Relaxed structures from a DFT study of an interstitial O2 molecule in amorphous In-Ga-Zn oxide (In:Ga:Zn = 3:1:2)

They can include metastable forms and reference structures, such as a clean host or a free molecule. Learned potentials proposed many of the starting structures, and made any amorphous part.

A periodic cell (Ga12In36O98Zn24, charge -2), relaxed in HSE06:
170
Lattice="13.0442 0 0 0 13.0442 0 0 0 13.0442" pbc="T T T"
O 11.705 10.028 0.022
O 8.924 9.519 0.249
O 3.261 0.076 0.301
O 1.178 8.044 0.542
In 2.297 11.258 0.499
O 5.882 1.599 0.59
O 8.856 1.67 0.594
Ga 12.104 1.394 0.826
O 9.753 4.182 0.821
O 0.83 1.751 0.9
O 6.378 4.573 0.941
In 7.468 0.19 1.063
O 3.549 5.83 1.127
In 10.225 11.184 1.102
O 8.399 6.691 1.18
In 10.551 5.987 1.343
O 11.69 12.731 1.286
O 6.185 8.913 1.428
Zn 5.115 7.157 1.546
Ga 8.03 8.467 1.466
O 4.157 10.942 1.482
O 3.362 2.691 1.649
In 12.773 9.074 1.672
O 12.552 4.814 1.811
Ga 9.542 2.731 1.925
O 1.007 10.792 2.028
In 2.024 6.971 2.114
O 8.57 11.865 2.147
O 11.312 2.313 2.327
O 11.26 7.639 2.299
Zn 3.903 4.436 2.388
In 5.012 1.683 2.553
O 0.381 5.644 2.614
In 1.853 1.803 2.715
In 7.081 4.801 2.817
O 11.289 10.328 2.75
O 3.713 8.079 2.856
In 4.804 9.844 3.024
In 12.595 11.955 3.004
O 6.707 0.614 3.12
O 8.381 3.088 3.249
O 8.424 8.874 3.2
O 5.8 6.541 3.281
O 5.372 3.614 3.447
Ga 12.073 3.668 3.42
O 0.782 8.192 3.419
O 1.059 0.176 3.697
O 0.82 3.183 3.846
O 2.888 5.494 3.793
O 10.985 5.116 3.866
O 3.6 0.964 3.989
In 12.264 6.852 4.029
Zn 10.215 9.244 3.981
In 7.858 11.588 4.024
Zn 2.729 12.246 4.069
O 8.06 5.687 4.332
In 7.265 7.611 4.364
O 6.088 10.694 4.357
O 3.384 10.536 4.455
Zn 1.86 9.283 4.62
O 11.572 12.69 4.632
In 7.566 1.834 4.693
Ga 1.79 4.433 4.826
In 4.106 6.981 4.779
Zn 9.481 4.787 5.129
O 11.445 8.368 5.25
O 9.28 10.543 5.229
O 11.743 2.925 5.304
Zn 4.929 4.008 5.337
O 8.357 0.057 5.448
In 12.745 1.11 5.476
O 5.465 8.344 5.648
O 3.044 3.438 5.744
O 0.495 5.481 5.675
O 2.571 7.926 5.8
O 0.995 10.707 5.77
O 5.895 2.388 5.93
O 8.752 3.076 6.072
In 3.541 1.447 6.153
O 8.051 7.882 6.176
In 4.781 10.348 6.153
In 10.371 12.102 6.211
O 5.031 5.67 6.339
O 1.451 0.686 6.455
Zn 12.102 4.503 6.529
Zn 12.627 9.627 6.531
O 3.697 12.276 6.592
O 10.454 5.643 6.673
Zn 1.272 6.967 6.819
Ga 1.804 11.916 6.866
Zn 10.366 2.422 6.954
Zn 10.864 7.527 6.966
In 8.273 9.726 7.007
O 11.266 0.752 7.13
O 6.484 11.008 7.208
Zn 7.558 12.605 7.209
In 6.392 7.167 7.37
In 7.18 3.076 7.549
O 12.806 7.98 7.553
O 11.85 11.094 7.593
O 9.155 11.519 7.861
O 7.097 1.11 8.146
Zn 4.149 5.311 8.134
O 9.833 8.691 8.083
O 11.344 3.713 8.175
O 4.152 9.806 8.209
O 3.683 1.514 8.296
Ga 9.73 5.082 8.324
O 8.019 6.158 8.285
O 2.377 6.409 8.293
Zn 3.784 12.672 8.601
Zn 12.331 12.746 8.591
Zn 3.349 8.078 8.723
O 7.171 8.758 8.688
O 1.822 11.905 8.694
O 5.875 4.089 8.828
O 8.685 3.678 8.892
O 5.02 6.988 9.036
O 3.088 3.967 9.143
In 10.515 10.384 9.141
O 0.063 1.252 9.296
In 5.9 10.408 9.259
In 1.924 2.083 9.415
Ga 8.675 7.664 9.408
O 10.251 6.434 9.533
Zn 0.096 8.158 9.456
Zn 7.399 4.938 9.883
In 7.597 0.716 10.043
In 12.004 2.819 10.006
In 4.652 2.883 10.005
In 1.708 5.345 10.008
O 1.911 8.771 10
O 7.359 11.75 10.026
O 4.38 11.859 10.246
O 13.01 6.412 10.328
In 2.514 10.729 10.318
O 11.341 12.077 10.318
O 11.92 9.348 10.4
O 0.817 3.542 10.481
O 9.398 1.426 10.611
O 9.18 9.307 10.554
Zn 5.946 7.544 10.704
Ga 11.374 5.89 10.888
O 7.716 6.695 10.864
O 6.007 1.591 11
O 3.178 1.617 11.062
O 10.911 4.139 11.089
O 6.161 9.472 11.224
O 2.821 6.34 11.428
Ga 10.456 0.173 11.466
Zn 12.565 10.887 11.476
O 7.587 3.939 11.701
In 7.945 10.659 11.685
O 1.231 11.55 11.747
O 4.699 3.952 11.876
Zn 2.134 8.105 11.916
In 4.775 0.173 11.956
In 9.441 3.061 12.043
In 10.548 8.693 11.985
O 11.431 1.597 12.168
O 3.272 9.787 12.183
Ga 4.135 5.604 12.416
O 10.907 6.761 12.435
O 9.346 12.112 12.416
O 5.495 6.852 12.556
Ga 6.191 3.212 12.729
Zn 7.396 5.9 12.713
Zn 2.369 1.741 12.808
O 6.385 11.908 12.785
In 5.185 10.045 12.958

A periodic cell (Ga12In36O96Zn24), relaxed in r2SCAN:
168
Lattice="13.0442 0 0 0 13.0442 0 0 0 13.0442" pbc="T T T"
O 11.724 10.072 0.091
O 3.168 0.113 0.348
O 8.901 9.508 0.337
O 5.897 1.537 0.612
O 1.042 7.84 0.6
In 2.254 11.271 0.607
O 8.963 1.699 0.712
O 0.828 1.832 0.833
Ga 12.108 1.417 0.852
O 9.73 4.244 0.863
O 6.267 4.499 1.018
In 7.538 0.199 1.096
O 3.489 5.765 1.153
O 8.205 6.709 1.221
In 10.234 11.203 1.17
O 11.698 12.766 1.337
In 10.242 6.091 1.526
O 6.09 8.894 1.476
Zn 5.006 7.128 1.595
Ga 7.925 8.512 1.554
O 4.124 10.982 1.577
In 12.764 9.029 1.736
O 3.489 2.707 1.755
Ga 9.649 2.81 2.03
O 1.001 10.713 2.123
In 1.854 6.702 2.2
O 8.553 11.808 2.185
O 11.476 2.507 2.287
Zn 4.043 4.431 2.433
O 11.158 7.676 2.378
In 5.077 1.665 2.642
In 1.93 1.767 2.626
O 0.247 5.33 2.803
O 3.602 8.018 2.825
O 11.276 10.317 2.821
In 7.1 4.799 2.858
In 4.756 9.771 3.091
In 12.606 11.926 3.066
O 6.798 0.629 3.153
O 8.462 3.126 3.34
O 5.763 6.483 3.319
O 8.339 8.857 3.304
O 0.731 8.104 3.449
Ga 12.264 3.814 3.45
O 1.118 0.151 3.631
O 5.464 3.598 3.578
O 10.853 5.07 3.651
O 2.885 5.387 3.811
O 3.662 0.9 4.046
O 0.876 2.946 4.017
In 12.238 6.758 4.049
Zn 10.206 9.162 3.984
Zn 2.765 12.211 3.997
In 7.857 11.558 4.075
O 8.209 5.751 4.269
O 5.989 10.871 4.343
In 7.221 7.542 4.494
O 3.312 10.502 4.476
Zn 1.798 9.252 4.611
O 11.562 12.785 4.611
In 7.599 1.818 4.736
In 4.011 6.962 4.729
Ga 1.817 4.337 4.888
Zn 9.518 4.685 5.102
O 11.711 3.008 5.313
O 11.412 8.286 5.294
O 9.28 10.458 5.28
In 12.838 1.198 5.377
Zn 4.937 4.053 5.415
O 5.377 8.452 5.42
O 8.407 0.028 5.498
O 0.926 10.709 5.748
O 0.523 5.396 5.755
O 2.505 7.9 5.811
O 3.092 3.439 5.871
O 5.88 2.364 5.977
O 8.768 3.061 6.118
In 4.784 10.454 6.111
In 3.607 1.414 6.154
In 10.407 12.087 6.203
O 4.93 5.763 6.398
O 1.467 0.693 6.498
O 7.758 7.708 6.46
Zn 12.628 9.582 6.549
Zn 12.16 4.442 6.616
O 10.493 5.599 6.714
O 3.682 12.218 6.688
Zn 10.388 2.333 6.852
Zn 1.249 6.936 6.851
Ga 1.766 11.899 6.859
Zn 10.894 7.49 7.04
In 8.277 9.663 7.042
O 11.341 0.739 7.111
O 6.507 10.989 7.258
Zn 7.602 12.588 7.262
In 5.852 7.6 7.42
In 7.128 3.101 7.548
O 12.79 7.961 7.617
O 11.868 11.065 7.623
O 9.175 11.487 7.88
Zn 4.046 5.254 8.137
O 9.814 8.662 8.141
O 4.423 9.393 8.061
O 7.269 1.148 8.177
O 3.73 1.49 8.298
O 11.356 3.603 8.259
Ga 10.035 4.953 8.428
O 2.286 6.376 8.374
Zn 12.347 12.728 8.557
O 8.441 4.212 8.723
O 1.806 11.839 8.709
Zn 3.726 12.671 8.682
O 7.171 8.706 8.815
O 5.788 4.074 8.862
Zn 3.238 8.004 8.911
O 2.984 3.92 9.141
O 4.924 6.881 9.179
In 10.522 10.411 9.178
In 1.869 2.059 9.294
In 5.88 10.404 9.316
O 0.039 1.184 9.374
O 10.13 6.458 9.536
Zn 0.055 8.142 9.519
Ga 8.695 7.824 9.582
In 4.568 2.82 10.004
Zn 7.188 4.919 10.002
In 7.556 0.679 10.105
In 1.607 5.287 10.079
O 1.857 8.777 10.091
O 7.375 11.709 10.071
In 11.989 2.716 10.203
O 4.345 11.747 10.257
O 12.884 6.372 10.359
In 2.4 10.763 10.447
O 11.291 12.099 10.367
O 11.915 9.364 10.471
O 0.814 3.445 10.623
O 9.343 1.488 10.665
O 7.642 6.67 10.72
O 9.189 9.336 10.657
Zn 5.861 7.548 10.777
O 3.112 1.445 10.958
O 5.957 1.579 11.03
O 10.741 4.152 10.989
Ga 11.246 5.91 10.972
O 6.112 9.45 11.303
O 2.758 6.333 11.446
Ga 10.397 0.196 11.505
Zn 12.524 10.951 11.526
O 7.499 3.97 11.765
In 7.898 10.659 11.793
O 4.615 3.898 11.877
O 1.163 11.681 11.852
Zn 2.058 8.064 12.037
In 4.756 0.179 12.069
In 9.37 3.091 12.138
In 10.575 8.712 12.098
O 11.437 1.615 12.168
O 3.154 9.771 12.29
Ga 4.047 5.549 12.441
Zn 2.072 1.504 12.524
O 10.749 6.738 12.524
O 9.283 12.17 12.501
O 5.455 6.775 12.578
Ga 6.087 3.172 12.77
Zn 7.258 5.846 12.772
O 6.354 11.896 12.84
In 5.104 10.062 13.023
